Relaxed surfaces of InHf3N2 (P63/mmc)

Miller indices refer to the conventional cell with roughly a = 3.2 Å, c = 20.2 Å. A slab's termination, or an adsorbate's site, needn't be the most stable one. Unless it was free, the lattice is the bulk crystal's, which may come from another functional.

A (0001) slab with H added as an adsorbate (HHf18In6N12), relaxed in RPBE with the first 27 atoms held:
37
Lattice="0 5.6077 0 -4.8564 2.8039 0 0 0 33.0273" pbc="T T F"
In 0 0 6.187
In -1.619 2.804 6.187
In -3.238 5.608 6.187
Hf -1.619 0.935 8.728
Hf -3.238 3.738 8.728
Hf 0 3.738 8.728
N -3.238 1.869 10.079
N 0 1.869 10.079
N -1.619 4.673 10.079
Hf 0 0 11.382
Hf -1.619 2.804 11.382
Hf -3.238 5.608 11.382
N -1.619 0.935 12.686
N -3.238 3.738 12.686
N 0 3.738 12.686
Hf -3.238 1.869 14.013
Hf 0 1.869 14.013
Hf -1.619 4.673 14.013
In 0 0 16.515
In -1.619 2.804 16.515
In -3.238 5.608 16.515
Hf -3.238 1.869 19.016
Hf 0 1.869 19.016
Hf -1.619 4.673 19.016
N -1.619 0.935 20.343
N -3.238 3.738 20.343
N 0 3.738 20.343
Hf 0 0 21.643
Hf -1.619 2.804 21.65
Hf -3.237 5.608 21.65
N 0 1.848 22.94
N -3.256 1.88 22.941
N -1.601 4.683 22.94
Hf -1.629 0.94 24.265
Hf -3.228 3.744 24.266
Hf 0 3.728 24.266
H -0.002 0.001 25.199

A (0001) slab with H added as an adsorbate (HHf18In6N12), relaxed in RPBE with the first 27 atoms held:
37
Lattice="0 5.6077 0 -4.8564 2.8039 0 0 0 33.0273" pbc="T T F"
In 0 0 6.187
In -1.619 2.804 6.187
In -3.238 5.608 6.187
Hf -1.619 0.935 8.728
Hf -3.238 3.738 8.728
Hf 0 3.738 8.728
N -3.238 1.869 10.079
N 0 1.869 10.079
N -1.619 4.673 10.079
Hf 0 0 11.382
Hf -1.619 2.804 11.382
Hf -3.238 5.608 11.382
N -1.619 0.935 12.686
N -3.238 3.738 12.686
N 0 3.738 12.686
Hf -3.238 1.869 14.013
Hf 0 1.869 14.013
Hf -1.619 4.673 14.013
In 0 0 16.515
In -1.619 2.804 16.515
In -3.238 5.608 16.515
Hf -3.238 1.869 19.016
Hf 0 1.869 19.016
Hf -1.619 4.673 19.016
N -1.619 0.935 20.343
N -3.238 3.738 20.343
N 0 3.738 20.343
Hf -0.006 0.003 21.642
Hf -1.613 2.807 21.642
Hf -3.238 5.601 21.642
N -3.238 1.869 22.907
N 0 1.869 22.947
N -1.619 4.673 22.947
Hf -1.649 0.952 24.283
Hf -3.238 3.704 24.283
Hf -4.827 6.56 24.283
H -3.238 1.869 25.405
